Relaxed structures from a DFT study of B on O's site in HfZrO4 (P21)

They can include metastable forms and reference structures, such as a clean host or a free molecule. Learned potentials proposed many of the starting structures, and made any amorphous part.

A periodic cell (BHf16O63Zr16, charge -1), relaxed in HSE06:
96
Lattice="-0.0046 0 10.5321 10.0993 0 5.2652 -0.0023 10.1551 5.266" pbc="T T T"
Zr 1.205 2.706 2.407
B 1.519 0.312 2.627
O 2.894 3.27 3.361
O 0.6 1.067 3.616
O 5.257 1.302 3.884
O 0.165 6.326 3.852
O 0.169 3.749 4.074
O 7.888 0.738 4.525
O 2.849 5.831 4.569
O 3.043 0.693 4.761
Hf 3.902 2.547 5.128
Hf 6.219 0.019 5.441
Hf 1.173 5.086 5.466
O 2.198 3.28 5.978
O 7.222 3.289 5.966
O 2.172 8.383 5.96
O 9.837 1.364 6.415
O 4.887 1.304 6.538
O 4.857 6.368 6.488
O 4.879 3.836 6.692
O 2.156 0.676 7.242
O 7.24 0.707 7.172
O 2.171 5.787 7.191
O 7.225 5.833 7.182
Zr 1.185 2.534 7.708
Zr 6.235 2.533 7.733
Zr 6.182 7.653 7.739
Zr 1.192 7.791 7.732
Zr 3.857 0.008 8.102
Zr 3.837 5.094 8.077
Zr 8.892 5.087 8.055
Zr 3.776 10.105 8.123
O 2.888 3.216 8.592
O 7.94 3.249 8.587
O 3.022 8.101 8.579
O 7.907 8.341 8.585
O 0.122 1.294 9.053
O 5.263 6.34 9.145
O 0.206 6.387 9.125
O 5.232 1.272 9.153
O 0.195 3.834 9.296
O 5.241 3.8 9.336
O 5.242 8.895 9.334
O 0.105 8.856 9.362
O 7.998 0.772 9.781
O 7.906 5.752 9.829
O 2.823 0.723 9.93
O 2.908 5.735 9.874
Hf 8.876 7.593 10.33
Hf 3.868 2.534 10.38
Hf 8.841 2.581 10.402
Hf 3.911 7.592 10.379
Hf 6.24 0.034 10.701
Hf 1.146 5.136 10.668
Hf 6.198 5.089 10.712
Hf 1.27 10.102 10.668
Hf 1.077 0.001 10.76
O 2.181 3.288 11.217
O 7.209 3.289 11.234
O 2.181 8.281 11.211
O 7.141 8.292 11.188
O 9.987 1.292 11.595
O 9.918 6.359 11.748
O 4.844 1.276 11.763
O 4.842 6.344 11.78
O 9.695 8.823 11.785
O 4.855 3.819 11.962
O 9.901 3.819 11.951
O 4.838 8.915 11.966
O 7.263 0.775 12.406
O 2.133 5.758 12.479
O 7.218 5.807 12.455
Zr 6.194 2.541 13.029
Zr 1.164 7.624 13.018
Zr 6.229 7.642 12.997
Zr 9.008 10.135 13.249
Zr 8.94 5.132 13.316
Zr 3.857 5.106 13.358
O 7.899 3.298 13.841
O 2.882 8.322 13.868
O 7.907 8.332 13.861
O 5.226 6.374 14.408
O 5.235 3.841 14.595
O 0.172 8.88 14.561
O 5.232 8.908 14.601
O 7.915 5.81 15.093
Hf 8.887 2.576 15.571
Hf 3.865 7.642 15.642
Hf 8.886 7.618 15.644
Hf 6.216 5.096 15.976
O 7.233 8.399 16.513
O 9.899 6.392 17.018
O 9.878 3.889 17.148
O 4.864 8.906 17.184
O 9.941 8.908 17.217
Zr 8.917 10.149 18.57

A periodic cell (BHf16O63Zr16, charge -2, net moment 1 μB), relaxed in HSE06:
96
Lattice="-0.0046 0 10.5321 10.0993 0 5.2652 -0.0023 10.1551 5.266" pbc="T T T"
B 1.782 0.254 2.316
Zr 1.201 2.57 2.449
O 2.898 3.248 3.35
O 0.189 6.374 3.846
O 0.195 1.341 3.918
O 5.28 1.314 3.907
O 0.175 3.856 4.068
O 7.903 0.741 4.53
O 2.883 5.786 4.557
O 2.999 0.706 4.745
Hf 3.898 2.549 5.117
Hf 1.211 0.031 5.391
Hf 6.233 0.021 5.448
Hf 1.18 5.116 5.459
O 2.106 8.236 5.837
O 2.183 3.267 5.97
O 7.218 3.28 5.963
O 9.798 1.36 6.427
O 4.881 1.298 6.528
O 4.866 6.353 6.471
O 4.878 3.826 6.696
O 2.137 0.698 7.231
O 7.236 0.706 7.187
O 2.182 5.779 7.195
O 7.23 5.812 7.185
Zr 6.242 2.53 7.746
Zr 1.177 2.559 7.725
Zr 6.204 7.633 7.727
Zr 1.242 7.826 7.693
Zr 9.039 0.038 8.013
Zr 3.855 0.013 8.075
Zr 3.85 5.096 8.08
Zr 8.932 5.096 8.06
Zr 3.871 10.117 8.107
O 2.886 3.227 8.601
O 7.941 3.266 8.588
O 3.047 8.09 8.572
O 7.914 8.337 8.575
O 0.144 1.318 9.099
O 5.219 1.271 9.137
O 5.271 6.329 9.133
O 0.223 6.414 9.126
O 5.239 3.793 9.34
O 0.202 3.856 9.297
O 0.148 8.918 9.326
O 5.271 8.879 9.345
O 7.913 0.755 9.803
O 7.92 5.776 9.828
O 2.841 0.711 9.869
O 2.914 5.725 9.882
Hf 8.899 7.618 10.327
Hf 3.86 2.523 10.381
Hf 8.925 2.56 10.359
Hf 3.902 7.593 10.379
Hf 1.094 0.001 10.713
Hf 6.233 0.015 10.689
Hf 1.16 5.119 10.694
Hf 6.227 5.067 10.707
O 2.174 3.265 11.238
O 7.222 3.265 11.228
O 2.176 8.333 11.184
O 7.164 8.298 11.192
O 9.913 1.298 11.738
O 9.919 6.379 11.745
O 4.857 1.273 11.753
O 4.868 6.338 11.761
O 9.708 8.871 11.789
O 9.914 3.839 11.943
O 4.86 3.808 11.957
O 4.85 8.906 11.952
O 7.216 0.728 12.441
O 2.16 5.803 12.463
O 7.233 5.802 12.455
Zr 6.223 2.546 13.012
Zr 6.247 7.644 12.988
Zr 1.167 7.656 12.977
Zr 8.922 0.025 13.308
Zr 3.864 5.089 13.338
Zr 8.963 5.155 13.317
O 7.918 3.298 13.842
O 2.895 8.318 13.831
O 7.931 8.336 13.852
O 5.236 6.367 14.386
O 0.163 8.901 14.512
O 5.24 3.843 14.591
O 5.236 8.903 14.577
O 7.929 5.816 15.092
Hf 8.903 2.594 15.589
Hf 3.874 7.618 15.613
Hf 8.919 7.644 15.612
Hf 6.23 5.09 15.972
O 7.229 8.363 16.493
O 9.908 6.396 17.011
O 9.89 3.872 17.164
O 4.852 8.877 17.171
O 9.92 8.924 17.171

A periodic cell (BHf16O63Zr16, charge -3), relaxed in HSE06:
96
Lattice="-0.0046 0 10.5321 10.0993 0 5.2652 -0.0023 10.1551 5.266" pbc="T T T"
Zr 1.234 2.571 2.409
Zr 3.896 0.03 2.767
O 2.81 3.418 3.479
O 0.178 6.359 3.829
O 0.19 1.314 3.884
O 5.271 1.301 3.881
O 0.117 3.881 4.143
O 7.907 0.74 4.553
O 2.889 0.757 4.571
O 2.879 5.836 4.577
Hf 3.873 2.558 5.091
Hf 6.24 0.011 5.434
Hf 1.183 0.051 5.398
Hf 1.211 5.091 5.446
O 2.126 8.223 5.888
O 2.206 3.294 6.032
O 7.211 3.258 5.986
O 4.873 6.343 6.449
O 4.859 1.276 6.479
O 9.746 1.28 6.512
O 4.839 3.799 6.681
O 2.169 0.747 7.124
O 7.167 0.663 7.231
O 2.176 5.776 7.223
O 7.217 5.779 7.198
Zr 6.215 7.609 7.722
Zr 1.224 7.657 7.7
Zr 6.183 2.544 7.794
Zr 1.209 2.552 7.767
Zr 8.936 0.044 8.052
Zr 3.86 5.01 8.135
Zr 8.911 5.071 8.077
O 7.952 3.217 8.589
O 2.915 8.331 8.577
O 7.928 8.319 8.576
O 2.852 3.224 8.725
O 5.172 1.244 9.14
O 0.155 1.305 9.142
O 0.164 6.396 9.091
O 5.194 6.355 9.095
O 5.344 3.849 9.249
O 0.195 8.919 9.282
O 5.314 8.857 9.331
O 0.202 3.848 9.35
O 2.741 0.569 9.588
O 7.927 0.744 9.816
O 7.882 5.814 9.821
O 2.833 5.883 9.809
Hf 3.885 7.636 10.337
Hf 8.921 7.599 10.329
Hf 8.946 2.558 10.377
Hf 3.538 2.148 10.647
Hf 6.193 5.021 10.692
Hf 1.167 5.155 10.712
O 7.256 8.346 11.224
O 2.188 8.398 11.198
O 7.287 3.299 11.258
O 2.296 3.604 11.36
O 5.065 1.274 11.725
O 4.868 6.343 11.702
O 9.918 6.345 11.719
O 9.915 1.297 11.754
O 4.878 8.871 11.902
O 9.886 8.877 11.913
O 4.943 3.823 12.04
O 9.947 3.822 11.996
B 2.37 0.964 12.171
O 7.28 0.698 12.447
O 7.246 5.817 12.454
O 2.169 5.918 12.463
Zr 6.255 2.543 13.016
Zr 6.242 7.615 12.973
Zr 1.175 7.67 12.981
Zr 8.936 0.013 13.326
Zr 3.827 5.076 13.31
Zr 8.931 5.101 13.323
Zr 3.879 10.154 13.273
O 2.92 8.284 13.806
O 7.939 3.286 13.888
O 7.926 8.34 13.864
O 5.226 6.342 14.35
O 0.164 8.871 14.517
O 5.263 8.876 14.544
O 5.24 3.814 14.616
O 7.909 5.815 15.1
Hf 8.915 2.576 15.645
Hf 3.875 7.619 15.597
Hf 8.93 7.643 15.6
Hf 6.262 10.133 15.926
Hf 6.219 5.072 15.972
Hf 1.114 10.146 16.01
O 7.244 8.327 16.489
O 9.891 6.399 17.005
O 9.882 3.858 17.168
O 4.878 8.872 17.161
O 9.909 8.93 17.154

A periodic cell (BHf16O63Zr16, charge +3), relaxed in DD-RSH-CAM:
96
Lattice="-0.0046 0 10.5321 10.0993 0 5.2652 -0.0023 10.1551 5.266" pbc="T T T"
Zr 1.171 2.539 2.607
O 2.845 3.355 3.402
O 0.151 6.319 3.806
O 0.16 1.247 3.862
O 5.238 1.281 3.871
O 0.174 3.794 4.096
O 2.768 0.809 4.467
O 7.917 0.76 4.548
Hf 3.882 2.554 5.101
Hf 1.179 5.072 5.434
O 2.22 3.308 6.029
O 7.332 3.335 5.99
O 2.157 8.364 5.998
O 4.87 6.353 6.444
O 10.001 1.25 6.508
O 4.881 1.272 6.463
O 4.898 3.814 6.643
O 2.207 0.75 7.227
O 7.252 0.758 7.168
O 2.192 5.844 7.168
O 7.248 5.836 7.154
Zr 1.179 2.539 7.726
Zr 6.29 2.563 7.667
Zr 1.172 7.62 7.718
Zr 6.228 7.593 7.741
Zr 8.919 5.05 8.033
Zr 3.879 5.119 7.993
Zr 3.916 10.08 8.202
O 7.978 3.239 8.584
O 2.828 8.35 8.65
O 7.846 8.398 8.626
O 2.886 3.292 8.666
O 0.163 1.234 9.095
O 5.191 1.321 9.143
O 0.174 6.348 9.111
O 5.179 6.385 9.09
O 5.372 3.91 9.205
O 0.159 8.89 9.343
O 0.212 3.791 9.355
O 5.186 8.887 9.401
O 7.874 0.739 9.834
O 2.862 5.754 9.82
O 7.889 5.822 9.763
O 2.828 0.722 10.122
Hf 4.079 2.716 10.191
Hf 8.894 2.529 10.38
Hf 3.841 7.565 10.389
Hf 8.863 7.563 10.352
Hf 1.091 5.193 10.635
Hf 6.25 5.124 10.706
Hf 1.153 10.13 10.73
Hf 6.247 10.149 10.715
O 7.223 3.295 11.251
O 2.19 8.364 11.268
O 7.227 8.35 11.255
O 2.417 2.606 11.438
B 2.935 1.227 11.537
O 9.905 1.267 11.746
O 9.917 6.341 11.72
O 4.885 6.367 11.74
O 4.448 1.245 11.797
O 4.874 3.832 11.88
O 0.013 3.821 11.951
O 9.925 3.802 11.972
O 4.873 8.9 12.003
O 9.89 8.878 11.955
O 7.087 0.783 12.442
O 2.183 5.783 12.38
O 7.255 5.828 12.427
Zr 1.17 7.598 13.004
Zr 6.232 7.614 13.017
Zr 6.252 2.607 13.051
Zr 8.844 -0.001 13.305
Zr 3.852 5.106 13.338
Zr 8.912 5.08 13.312
Zr 3.888 10.127 13.303
Zr 8.895 10.152 13.353
O 7.921 3.281 13.895
O 2.801 8.427 13.916
O 7.886 8.383 13.894
O 5.202 6.37 14.374
O 5.233 3.828 14.567
O 0.083 8.841 14.566
O 5.183 8.911 14.617
O 2.811 5.882 15.045
O 7.895 5.857 15.046
Hf 8.97 2.503 15.641
Hf 3.833 7.623 15.638
Hf 8.89 7.638 15.621
Hf 6.24 5.096 15.945
Hf 1.008 10.028 15.909
Hf 6.223 10.103 15.974
O 7.247 8.41 16.52
O 9.894 6.37 16.973
O 9.918 8.89 17.24
O 4.885 8.884 17.261

A periodic cell (BHf16O63Zr16, charge +2, net moment 1 μB), relaxed in DD-RSH-CAM:
96
Lattice="-0.0046 0 10.5321 10.0993 0 5.2652 -0.0023 10.1551 5.266" pbc="T T T"
Zr 1.172 2.822 2.407
B 1.833 0.723 3.237
O 2.852 3.353 3.4
O 0.492 1.12 3.695
O 5.142 1.264 3.823
O 0.141 6.323 3.83
O 0.145 3.789 4.05
O 2.693 0.683 4.386
O 7.878 0.759 4.53
Hf 3.9 2.586 5.105
Hf 1.191 5.072 5.43
O 2.207 3.291 5.976
O 7.234 3.281 5.965
O 2.296 8.515 6.053
O 4.858 1.264 6.429
O 10.061 1.319 6.429
O 4.885 6.335 6.446
O 4.869 3.803 6.664
O 2.202 5.842 7.144
O 7.246 5.825 7.135
O 2.213 0.736 7.153
O 7.272 0.756 7.158
Zr 1.186 2.537 7.719
Zr 6.239 2.544 7.71
Zr 1.218 7.646 7.737
Zr 6.268 7.574 7.724
Zr 3.858 5.083 8.05
Zr 8.877 5.093 8.049
Zr 3.969 10.012 7.977
O 2.86 3.275 8.603
O 7.91 3.277 8.613
O 2.958 8.22 8.606
O 7.903 8.351 8.624
O 0.137 1.244 9.049
O 5.228 1.266 9.089
O 0.176 6.336 9.071
O 5.232 6.342 9.103
O 0.177 3.793 9.299
O 5.229 3.806 9.316
O 5.233 8.896 9.314
O 0.162 8.847 9.377
O 8.008 0.78 9.778
O 2.863 5.804 9.81
O 7.871 5.824 9.791
O 2.815 0.777 9.879
Hf 3.871 2.541 10.347
Hf 8.86 2.587 10.404
Hf 3.88 7.584 10.358
Hf 8.889 7.579 10.376
Hf 1.153 5.111 10.628
Hf 6.203 5.077 10.689
Hf 6.223 10.15 10.7
Hf 1.108 10.033 10.856
O 2.201 3.315 11.242
O 7.244 8.384 11.248
O 7.242 3.307 11.257
O 2.214 8.321 11.283
O 4.845 1.221 11.704
O 9.911 1.272 11.685
O 4.866 6.338 11.733
O 9.948 6.356 11.711
O 9.93 3.813 11.94
O 9.931 8.885 11.941
O 4.876 3.792 11.956
O 4.879 8.892 11.963
O 7.224 0.765 12.412
O 2.147 5.753 12.445
O 7.251 5.844 12.409
Zr 6.201 2.524 13.012
Zr 1.199 7.549 13.038
Zr 6.231 7.611 12.991
Zr 3.867 5.089 13.321
Zr 8.909 5.074 13.3
Zr 3.875 10.142 13.342
Zr 8.908 10.109 13.286
O 7.886 3.287 13.873
O 2.836 8.39 13.915
O 7.898 8.389 13.867
O 5.211 6.353 14.362
O 5.215 3.815 14.594
O 0.152 8.86 14.63
O 5.225 8.89 14.597
O 7.887 5.84 15.041
O 2.81 5.898 15.049
Hf 8.913 2.537 15.6
Hf 3.878 7.613 15.626
Hf 8.907 7.577 15.614
Hf 6.23 5.069 15.94
Hf 1.117 10.115 15.891
Hf 6.278 10.149 15.925
O 7.311 8.411 16.517
O 9.935 6.379 16.971
O 9.834 3.885 17.128
O 4.971 8.844 17.181
O 9.955 8.876 17.302
Zr 8.859 10.142 18.593

A periodic cell (BHf16O63Zr16, charge +1), relaxed in DD-RSH-CAM:
96
Lattice="-0.0046 0 10.5321 10.0993 0 5.2652 -0.0023 10.1551 5.266" pbc="T T T"
Zr 1.2 2.795 2.432
B 1.774 0.635 3.121
O 2.852 3.393 3.405
O 0.456 1.1 3.658
O 5.125 1.257 3.81
O 0.154 6.332 3.832
O 0.145 3.784 4.072
O 2.684 0.738 4.363
O 7.869 0.764 4.52
Hf 3.888 2.567 5.082
Hf 1.197 5.085 5.449
O 2.209 3.297 5.979
O 7.234 3.28 5.971
O 2.312 8.537 6.063
O 4.853 1.263 6.421
O 10.021 1.309 6.423
O 4.891 6.339 6.457
O 4.87 3.806 6.678
O 2.216 0.738 7.142
O 7.256 5.836 7.148
O 7.252 0.752 7.151
O 2.203 5.849 7.157
Zr 1.191 2.539 7.712
Zr 6.229 2.543 7.716
Zr 6.25 7.596 7.738
Zr 1.218 7.719 7.771
Zr 3.837 9.98 7.95
Zr 3.85 5.092 8.06
Zr 8.893 5.088 8.054
O 2.859 3.269 8.601
O 7.902 3.282 8.609
O 3.021 8.111 8.592
O 7.915 8.353 8.621
O 0.138 1.254 9.045
O 5.22 1.26 9.076
O 0.19 6.339 9.091
O 5.258 6.327 9.116
O 0.18 3.797 9.305
O 5.229 3.799 9.331
O 5.226 8.893 9.308
O 0.114 8.829 9.392
O 7.988 0.788 9.771
O 2.887 5.763 9.841
O 7.89 5.813 9.802
O 2.808 0.777 9.871
Hf 3.87 2.538 10.358
Hf 8.857 2.585 10.399
Hf 3.899 7.569 10.368
Hf 8.902 7.586 10.378
Hf 1.157 5.104 10.648
Hf 6.273 -0.001 10.666
Hf 6.216 5.067 10.695
Hf 6.207 10.15 10.673
Hf 1.133 10.049 10.796
O 2.207 3.316 11.245
O 7.234 8.377 11.238
O 7.245 3.303 11.261
O 2.216 8.327 11.252
O 4.871 1.229 11.679
O 9.931 1.278 11.658
O 4.883 6.331 11.743
O 9.955 6.369 11.724
O 9.893 8.883 11.92
O 4.878 3.789 11.974
O 9.928 3.815 11.951
O 4.875 8.889 11.96
O 7.246 0.769 12.408
O 2.167 5.786 12.446
O 7.262 5.848 12.418
Zr 6.196 2.504 13.024
Zr 1.203 7.57 13.032
Zr 6.237 7.616 12.988
Zr 3.873 5.103 13.329
Zr 8.925 5.086 13.306
Zr 3.871 10.148 13.333
Zr 8.895 10.118 13.278
O 7.886 3.291 13.871
O 2.85 8.39 13.906
O 7.889 8.383 13.872
O 5.224 6.355 14.372
O 5.217 3.815 14.602
O 0.169 8.873 14.632
O 5.229 8.894 14.592
O 7.893 5.827 15.053
O 2.819 5.906 15.063
Hf 8.909 2.543 15.599
Hf 3.889 7.621 15.631
Hf 8.893 7.565 15.632
Hf 1.113 10.133 15.917
Hf 6.229 5.063 15.957
O 7.304 8.412 16.528
O 9.936 6.38 16.987
O 9.845 3.872 17.139
O 4.961 8.847 17.171
O 9.966 8.885 17.293
Zr 8.874 10.143 18.585

A periodic cell (BHf16O63Zr16, net moment 1 μB), relaxed in DD-RSH-CAM:
96
Lattice="-0.0046 0 10.5321 10.0993 0 5.2652 -0.0023 10.1551 5.266" pbc="T T T"
Zr 1.217 2.748 2.419
B 1.554 0.404 2.586
O 2.874 3.313 3.387
O 0.604 1.033 3.546
O 0.146 6.313 3.834
O 5.229 1.282 3.853
O 0.155 3.738 4.09
O 7.872 0.751 4.522
O 2.833 5.848 4.547
O 2.971 0.687 4.676
Hf 3.89 2.532 5.125
Hf 6.222 -0.001 5.439
Hf 1.183 5.075 5.464
O 2.216 3.296 5.997
O 7.242 3.292 5.99
O 2.179 8.365 5.959
O 9.903 1.311 6.406
O 4.895 1.289 6.498
O 4.881 6.354 6.464
O 4.887 3.819 6.709
O 2.187 0.709 7.226
O 7.248 0.73 7.172
O 2.191 5.829 7.178
O 7.244 5.848 7.167
Zr 1.185 2.526 7.714
Zr 6.228 2.534 7.739
Zr 6.203 7.623 7.737
Zr 1.187 7.756 7.729
Zr 3.833 5.08 8.069
Zr 8.883 5.076 8.057
Zr 3.837 10.096 8.104
O 2.862 3.246 8.612
O 7.909 3.275 8.616
O 2.97 8.193 8.614
O 7.89 8.359 8.609
O 0.114 1.268 9.03
O 5.224 1.261 9.13
O 5.233 6.339 9.117
O 0.18 6.366 9.104
O 0.177 3.815 9.318
O 5.225 8.897 9.337
O 5.22 3.801 9.352
O 0.115 8.854 9.38
O 7.996 0.786 9.77
O 2.878 5.774 9.847
O 7.876 5.785 9.808
O 2.815 0.738 9.916
Hf 3.866 2.528 10.379
Hf 8.834 2.586 10.417
Hf 3.886 7.586 10.373
Hf 8.878 7.578 10.355
Hf 6.25 0.014 10.696
Hf 1.149 5.12 10.662
Hf 6.195 5.084 10.708
Hf 1.246 10.085 10.716
O 2.206 3.318 11.235
O 7.178 8.331 11.22
O 7.224 3.319 11.266
O 2.196 8.303 11.253
O 10.005 1.295 11.572
O 4.864 1.262 11.744
O 9.928 6.341 11.726
O 4.858 6.343 11.755
O 9.748 8.815 11.847
O 4.867 3.808 11.982
O 9.913 3.809 11.97
O 4.857 8.901 11.979
O 7.279 0.805 12.392
O 7.238 5.84 12.438
O 2.15 5.776 12.465
Zr 6.202 2.542 13.035
Zr 1.175 7.597 13.027
Zr 6.226 7.624 13
Zr 3.856 5.098 13.347
Zr 8.928 5.112 13.318
Zr 8.935 10.112 13.261
Zr 3.863 10.145 13.359
O 7.883 3.312 13.875
O 2.861 8.355 13.887
O 7.885 8.375 13.878
O 5.21 6.359 14.381
O 5.216 3.823 14.615
O 0.151 8.866 14.593
O 5.219 8.897 14.618
O 7.89 5.84 15.073
Hf 8.893 2.547 15.589
Hf 3.864 7.614 15.638
Hf 8.896 7.604 15.642
Hf 6.225 5.072 15.97
Hf 1.101 10.116 15.965
O 7.266 8.421 16.534
O 9.919 6.389 16.995
O 9.881 3.874 17.169
O 4.885 8.891 17.21
O 9.958 8.903 17.253
Zr 8.89 10.129 18.573

A periodic cell (BHf16O63Zr16, charge -1), relaxed in DD-RSH-CAM:
96
Lattice="-0.0046 0 10.5321 10.0993 0 5.2652 -0.0023 10.1551 5.266" pbc="T T T"
Zr 1.212 2.705 2.412
B 1.534 0.311 2.616
O 2.873 3.298 3.379
O 0.6 1.059 3.594
O 0.15 6.317 3.828
O 5.242 1.294 3.867
O 0.159 3.738 4.086
O 7.868 0.756 4.508
O 2.836 5.846 4.554
O 3.036 0.706 4.753
Hf 3.903 2.54 5.133
Hf 6.224 0.005 5.443
Hf 1.182 5.073 5.466
O 2.217 3.297 5.995
O 7.241 3.307 5.984
O 2.177 8.383 5.974
O 9.847 1.351 6.393
O 4.908 1.3 6.519
O 4.875 6.36 6.468
O 4.895 3.825 6.715
O 2.177 0.702 7.233
O 7.26 0.73 7.16
O 2.189 5.814 7.179
O 7.245 5.858 7.168
Zr 1.186 2.519 7.708
Zr 6.241 2.518 7.739
Zr 6.183 7.639 7.741
Zr 1.19 7.779 7.738
Zr 3.831 5.081 8.074
Zr 8.886 5.078 8.053
Zr 3.778 10.092 8.133
O 2.865 3.238 8.607
O 7.915 3.279 8.605
O 3.005 8.118 8.598
O 7.885 8.363 8.598
O 0.102 1.285 9.026
O 5.218 1.26 9.133
O 5.246 6.327 9.123
O 0.186 6.372 9.109
O 0.175 3.825 9.317
O 5.222 3.792 9.357
O 0.101 8.851 9.368
O 5.224 8.887 9.354
O 7.985 0.788 9.767
O 7.884 5.772 9.81
O 2.804 0.737 9.921
O 2.891 5.745 9.861
Hf 8.875 7.582 10.335
Hf 3.863 2.52 10.38
Hf 8.839 2.57 10.404
Hf 3.899 7.575 10.38
Hf 6.245 0.019 10.697
Hf 1.147 5.121 10.669
Hf 6.2 5.076 10.71
Hf 1.273 10.096 10.663
O 2.199 3.303 11.238
O 2.198 8.301 11.23
O 7.158 8.312 11.204
O 7.228 3.309 11.254
O 10.01 1.294 11.569
O 4.868 1.272 11.741
O 9.932 6.342 11.725
O 4.862 6.337 11.761
O 9.704 8.801 11.801
O 4.867 3.81 11.986
O 9.915 3.809 11.969
O 4.852 8.905 11.988
O 7.281 0.803 12.389
O 7.241 5.835 12.44
O 2.155 5.788 12.464
Zr 6.194 2.531 13.034
Zr 1.167 7.617 13.017
Zr 6.237 7.633 13
Zr 9.01 10.125 13.245
Zr 8.937 5.121 13.312
Zr 3.856 5.099 13.352
Zr 3.851 10.149 13.363
O 7.876 3.322 13.856
O 2.862 8.347 13.883
O 7.887 8.363 13.875
O 5.21 6.368 14.386
O 5.218 3.838 14.615
O 0.151 8.873 14.571
O 5.214 8.901 14.62
O 7.894 5.835 15.075
Hf 8.879 2.561 15.571
Hf 3.861 7.628 15.644
Hf 8.885 7.612 15.637
Hf 6.222 5.084 15.976
Hf 1.076 10.139 16.019
O 7.254 8.418 16.531
O 9.918 6.394 16.994
O 9.895 3.884 17.175
O 4.876 8.896 17.207
O 9.955 8.908 17.229
Zr 8.905 10.134 18.563

A periodic cell (BHf16O63Zr16, charge -2, net moment 1 μB), relaxed in DD-RSH-CAM:
96
Lattice="-0.0046 0 10.5321 10.0993 0 5.2652 -0.0023 10.1551 5.266" pbc="T T T"
B 1.807 0.269 2.301
Zr 1.203 2.565 2.453
O 2.877 3.274 3.369
O 0.17 6.368 3.823
O 0.171 1.339 3.898
O 5.27 1.31 3.891
O 0.153 3.853 4.09
O 7.886 0.759 4.516
O 2.866 5.804 4.541
O 2.986 0.721 4.737
Hf 3.893 2.539 5.121
Hf 1.213 0.023 5.39
Hf 6.238 0.008 5.449
Hf 1.187 5.103 5.458
O 2.119 8.246 5.844
O 2.2 3.287 5.99
O 7.234 3.297 5.979
O 9.809 1.349 6.407
O 4.898 1.29 6.509
O 4.885 6.343 6.45
O 4.895 3.817 6.719
O 2.155 0.721 7.22
O 7.253 0.728 7.176
O 2.203 5.805 7.182
O 7.251 5.833 7.168
Zr 1.18 2.545 7.729
Zr 6.214 7.614 7.729
Zr 1.247 7.814 7.687
Zr 6.243 2.516 7.75
Zr 9.034 0.029 8.006
Zr 3.844 5.081 8.079
Zr 8.925 5.086 8.06
Zr 3.89 10.1 8.114
O 2.865 3.249 8.618
O 7.916 3.289 8.604
O 3.031 8.11 8.591
O 7.893 8.359 8.591
O 0.124 1.309 9.075
O 5.201 1.262 9.116
O 5.251 6.319 9.11
O 0.205 6.406 9.1
O 0.182 3.847 9.318
O 0.143 8.916 9.33
O 5.22 3.783 9.363
O 5.261 8.863 9.371
O 7.894 0.776 9.788
O 7.898 5.8 9.813
O 2.825 0.731 9.851
O 2.897 5.741 9.867
Hf 8.897 7.609 10.334
Hf 3.852 2.508 10.386
Hf 8.918 2.548 10.362
Hf 3.891 7.578 10.381
Hf 6.238 0.002 10.686
Hf 1.163 5.106 10.693
Hf 6.231 5.056 10.704
O 7.241 3.287 11.243
O 7.18 8.319 11.208
O 2.189 8.355 11.2
O 2.19 3.287 11.256
O 4.881 1.265 11.733
O 9.93 1.29 11.72
O 4.886 6.329 11.74
O 9.933 6.364 11.724
O 9.722 8.854 11.806
O 4.878 3.8 11.982
O 9.933 3.829 11.967
O 4.866 8.897 11.974
O 7.237 0.751 12.426
O 2.18 5.826 12.449
O 7.255 5.826 12.44
Zr 6.23 2.535 13.014
Zr 1.168 7.643 12.979
Zr 6.253 7.631 12.99
Zr 8.915 0.009 13.304
Zr 3.86 5.077 13.336
Zr 8.959 5.141 13.314
Zr 3.849 10.154 13.336
O 2.874 8.339 13.843
O 7.897 3.321 13.858
O 7.912 8.364 13.864
O 5.219 6.361 14.362
O 0.142 8.889 14.526
O 5.223 3.837 14.612
O 5.218 8.896 14.596
O 7.911 5.839 15.075
Hf 8.895 2.58 15.591
Hf 3.87 7.604 15.614
Hf 8.919 7.636 15.606
Hf 6.236 5.079 15.969
Hf 1.095 10.145 15.969
O 7.252 8.383 16.506
O 9.925 6.391 16.988
O 9.901 3.867 17.185
O 4.876 8.863 17.193
O 9.935 8.918 17.188
